Relaxed structures: Al3Sc(111) on SrF2(111) (fluorite structure)

The metal film is strained to fit the substrate, and the learned potential PET-MAD placed it. DFT then relaxed the substrate's upper half and the film's two nearest planes, with the rest of the film rigid.

The substrate's slab alone (60 F and 30 Sr atoms), relaxed in r2SCAN+rVV10:
90
Lattice="8.1506 7.0586 0 -12.2258 7.0586 0 0 0 29.0764" pbc="T T F"
F -4.069 2.352 5.5
F 0.007 2.352 5.5
F -10.182 5.881 5.5
F -6.106 5.881 5.5
F -2.031 5.881 5.5
F 2.044 5.881 5.5
F 6.12 5.881 5.5
F -8.144 9.411 5.5
F -4.069 9.411 5.5
F 0.007 9.411 5.5
Sr -2.033 1.176 6.324
Sr -8.146 4.706 6.324
Sr -4.071 4.706 6.324
Sr 0.004 4.706 6.324
Sr 4.08 4.706 6.324
Sr -10.184 8.235 6.324
Sr -6.109 8.235 6.324
Sr -2.033 8.235 6.324
Sr 2.042 8.235 6.324
Sr -4.071 11.764 6.324
F -6.108 3.53 7.173
F -2.032 3.53 7.173
F 2.043 3.53 7.173
F -12.22 7.059 7.173
F -8.145 7.059 7.173
F -4.07 7.059 7.173
F 0.005 7.059 7.173
F 4.081 7.059 7.173
F -6.108 10.589 7.173
F -2.032 10.589 7.173
F -2.036 1.176 8.812
F -8.149 4.705 8.812
F -4.074 4.705 8.812
F 0.002 4.705 8.812
F 4.077 4.705 8.812
F -10.187 8.234 8.812
F -6.111 8.234 8.812
F -2.036 8.234 8.812
F 2.039 8.234 8.812
F -4.074 11.764 8.812
Sr 0 0 9.662
Sr -6.113 3.529 9.662
Sr -2.038 3.529 9.662
Sr 2.038 3.529 9.662
Sr -8.151 7.059 9.662
Sr -4.075 7.059 9.662
Sr 0 7.059 9.662
Sr 4.075 7.059 9.662
Sr -6.113 10.588 9.662
Sr -2.038 10.588 9.662
F -4.075 2.353 10.508
F 0.001 2.352 10.507
F -10.187 5.883 10.507
F -6.112 5.883 10.509
F -2.039 5.883 10.507
F 2.039 5.88 10.508
F 6.113 5.881 10.508
F -8.15 9.411 10.508
F -4.075 9.409 10.51
F 0 9.411 10.505
F -6.112 3.532 12.138
F -2.036 3.532 12.141
F 2.038 3.527 12.136
F -8.15 7.057 12.141
F -4.075 7.052 12.15
F 0.007 7.051 12.136
F 4.074 7.056 12.139
F -6.112 10.589 12.14
F -2.038 10.593 12.138
F -4.075 14.112 12.141
Sr -4.077 2.354 12.985
Sr 0.001 2.35 12.985
Sr -10.187 5.881 12.985
Sr -6.114 5.882 12.988
Sr -2.041 5.881 12.983
Sr 2.041 5.876 12.982
Sr 6.112 5.881 12.984
Sr -8.151 9.41 12.984
Sr -4.078 9.416 12.987
Sr 0.001 9.411 12.979
F -4.073 4.702 13.796
F 0.004 4.692 13.797
F 4.07 4.705 13.79
F -10.188 8.232 13.792
F -6.113 8.238 13.789
F -2.038 8.238 13.76
F 2.037 8.241 13.793
F 6.111 8.233 13.777
F -4.077 11.761 13.795
F 0 11.762 13.793

The substrate's slab alone (60 F and 30 Sr atoms), relaxed in r2SCAN+rVV10:
90
Lattice="8.1506 7.0586 0 -12.2258 7.0586 0 0 0 29.0764" pbc="T T F"
F -4.069 2.352 5.5
F 0.007 2.352 5.5
F -10.182 5.881 5.5
F -6.106 5.881 5.5
F -2.031 5.881 5.5
F 2.044 5.881 5.5
F 6.12 5.881 5.5
F -8.144 9.411 5.5
F -4.069 9.411 5.5
F 0.007 9.411 5.5
Sr -2.033 1.176 6.324
Sr -8.146 4.706 6.324
Sr -4.071 4.706 6.324
Sr 0.004 4.706 6.324
Sr 4.08 4.706 6.324
Sr -10.184 8.235 6.324
Sr -6.109 8.235 6.324
Sr -2.033 8.235 6.324
Sr 2.042 8.235 6.324
Sr -4.071 11.764 6.324
F -6.108 3.53 7.173
F -2.032 3.53 7.173
F 2.043 3.53 7.173
F -12.22 7.059 7.173
F -8.145 7.059 7.173
F -4.07 7.059 7.173
F 0.005 7.059 7.173
F 4.081 7.059 7.173
F -6.108 10.589 7.173
F -2.032 10.589 7.173
F -2.036 1.176 8.812
F -8.149 4.705 8.812
F -4.074 4.705 8.812
F 0.002 4.705 8.812
F 4.077 4.705 8.812
F -10.187 8.234 8.812
F -6.111 8.234 8.812
F -2.036 8.234 8.812
F 2.039 8.234 8.812
F -4.074 11.764 8.812
Sr 0 0 9.662
Sr -6.113 3.529 9.662
Sr -2.038 3.529 9.662
Sr 2.038 3.529 9.662
Sr -8.151 7.059 9.662
Sr -4.075 7.059 9.662
Sr 0 7.059 9.662
Sr 4.075 7.059 9.662
Sr -6.113 10.588 9.662
Sr -2.038 10.588 9.662
F -4.074 2.353 10.514
F 0.001 2.353 10.514
F -10.187 5.882 10.514
F -6.112 5.882 10.514
F -2.036 5.882 10.514
F 2.039 5.882 10.514
F 6.114 5.882 10.514
F -8.149 9.412 10.514
F -4.074 9.412 10.514
F 0.001 9.412 10.514
F -2.036 3.526 12.153
F 2.039 3.526 12.153
F -8.149 7.055 12.153
F -4.074 7.055 12.153
F 0.002 7.055 12.153
F 4.077 7.055 12.153
F -6.111 10.584 12.153
F -2.036 10.584 12.153
F 2.039 10.584 12.153
F -4.074 14.113 12.153
Sr -0.001 2.35 13.002
Sr -6.114 5.88 13.002
Sr -2.038 5.88 13.002
Sr 2.037 5.88 13.002
Sr 6.112 5.88 13.002
Sr -8.151 9.409 13.002
Sr -4.076 9.409 13.002
Sr -0.001 9.409 13.002
Sr 4.075 9.409 13.002
Sr -2.038 12.938 13.002
F -4.075 4.703 13.824
F 0 4.703 13.824
F 4.075 4.703 13.824
F -10.188 8.232 13.824
F -6.113 8.232 13.824
F -2.038 8.232 13.824
F 2.038 8.232 13.824
F 6.113 8.232 13.824
F -4.075 11.762 13.824
F 0 11.762 13.824

The strained film alone (60 Al and 20 Sc atoms), relaxed in r2SCAN+rVV10:
80
Lattice="8.1506 7.0586 0 -12.2258 7.0586 0 0 0 29.0764" pbc="T T F"
Al -4.594 4.523 15.91
Al 1.112 5.935 15.91
Al 6.817 7.347 15.91
Al -7.854 8.759 15.91
Al -2.149 10.171 15.91
Al -3.097 2.29 16
Al 2.608 3.702 16
Al -6.358 6.525 16
Al -0.652 7.937 16
Al -3.912 12.172 16
Sc -0.251 3.13 16.091
Al -1.692 5.41 16.073
Sc -9.217 5.954 16.091
Al 4.013 6.821 16.073
Sc -3.511 7.365 16.091
Al -10.658 8.233 16.073
Sc 2.194 8.777 16.091
Al -4.952 9.645 16.073
Al 0.753 11.056 16.073
Sc -6.772 11.601 16.091
Al -1.527 1.871 18.377
Al 1.377 2.685 18.417
Al -5.904 3.442 18.38
Sc -3.042 4.08 18.42
Al -0.198 4.854 18.38
Al -7.589 5.509 18.417
Sc 2.663 5.491 18.42
Al -4.787 6.106 18.377
Al 5.507 6.266 18.38
Al -1.883 6.92 18.417
Al 0.919 7.518 18.377
Al -9.164 7.677 18.38
Sc -6.303 8.315 18.42
Al 3.822 8.332 18.417
Al -3.458 9.089 18.38
Sc -0.597 9.727 18.42
Al -8.047 10.341 18.377
Al -5.144 11.155 18.417
Al -2.342 11.753 18.377
Sc -3.857 13.962 18.42
Al 0.076 1.492 20.782
Al -4.407 2.904 20.782
Al -1.554 3.61 20.782
Al 1.298 4.315 20.782
Sc -6.037 5.021 20.782
Al 4.151 5.021 20.782
Al -3.185 5.727 20.782
Al -10.52 6.433 20.782
Sc -0.332 6.433 20.782
Al -7.667 7.139 20.782
Al 2.521 7.139 20.782
Al -4.815 7.845 20.782
Sc 5.374 7.845 20.782
Al -1.962 8.551 20.782
Sc -9.297 9.257 20.782
Al 0.891 9.256 20.782
Al -6.445 9.962 20.782
Sc -3.592 10.668 20.782
Al -0.739 11.374 20.782
Al -5.222 12.786 20.782
Al -2.913 2.433 23.137
Sc -0.06 3.139 23.137
Al 2.793 3.845 23.137
Al -4.543 4.551 23.137
Al -1.69 5.257 23.137
Sc -9.026 5.962 23.137
Al 1.162 5.962 23.137
Al -6.173 6.668 23.137
Al 4.015 6.668 23.137
Sc -3.32 7.374 23.137
Al 6.868 7.374 23.137
Al -10.656 8.08 23.137
Al -0.468 8.08 23.137
Al -7.803 8.786 23.137
Sc 2.385 8.786 23.137
Al -4.951 9.492 23.137
Al -2.098 10.198 23.137
Al 0.755 10.904 23.137
Sc -6.581 11.609 23.137
Al -3.728 12.315 23.137
